Relaxed structures from a DFT study of gaseous Sb(SiH3)3; name: tris(silyl)antimony

They can include metastable forms and fragments. An ion may have rearranged or come apart. Learned potentials proposed many of the starting structures.

The neutral form of Sb(SiH3)3 (9 H, 1 Sb and 3 Si atoms, singlet), relaxed in ωB97X-D3(BJ):
13
pbc="F F F"
Sb -0.709 -1.07 -0.968
Si 1.507 -1.338 0.215
H 1.632 -0.343 1.313
H 2.616 -1.127 -0.753
H 1.625 -2.703 0.79
Si -1.636 -0.13 1.186
H -0.901 1.104 1.572
H -3.076 0.201 1.029
H -1.489 -1.135 2.272
Si 0.003 1.278 -1.573
H 0.971 1.8 -0.572
H -1.188 2.167 -1.598
H 0.644 1.295 -2.913

The cation of Sb(SiH3)3 (9 H, 1 Sb and 3 Si atoms, charge +1, doublet), relaxed in ωB97X-D3(BJ):
13
pbc="F F F"
Sb -0.198 -0.373 -0.314
Si 1.997 -1.425 0.408
H 2.63 -0.417 1.285
H 2.736 -1.657 -0.848
H 1.608 -2.66 1.116
Si -1.992 -0.202 1.475
H -1.498 0.83 2.411
H -3.211 0.2 0.747
H -2.062 -1.55 2.07
Si -0.023 1.592 -1.912
H 0.568 2.683 -1.108
H -1.412 1.858 -2.333
H 0.857 1.12 -2.998

The anion of Sb(SiH3)3 (9 H, 1 Sb and 3 Si atoms, charge -1, doublet), relaxed in ωB97X-D3(BJ):
13
pbc="F F F"
Sb -1.03 -1.131 -0.899
Si 1.13 -1.788 0.17
H 0.97 -2.48 1.49
H 2.04 -0.631 0.434
H 1.91 -2.744 -0.681
Si -1.542 0.061 1.241
H -2.398 1.266 1.018
H -2.291 -0.763 2.252
H -0.314 0.523 1.956
Si 0.201 1.593 -1.409
H 0.759 2.922 -0.879
H -0.791 2.075 -2.445
H 1.356 1.096 -2.249
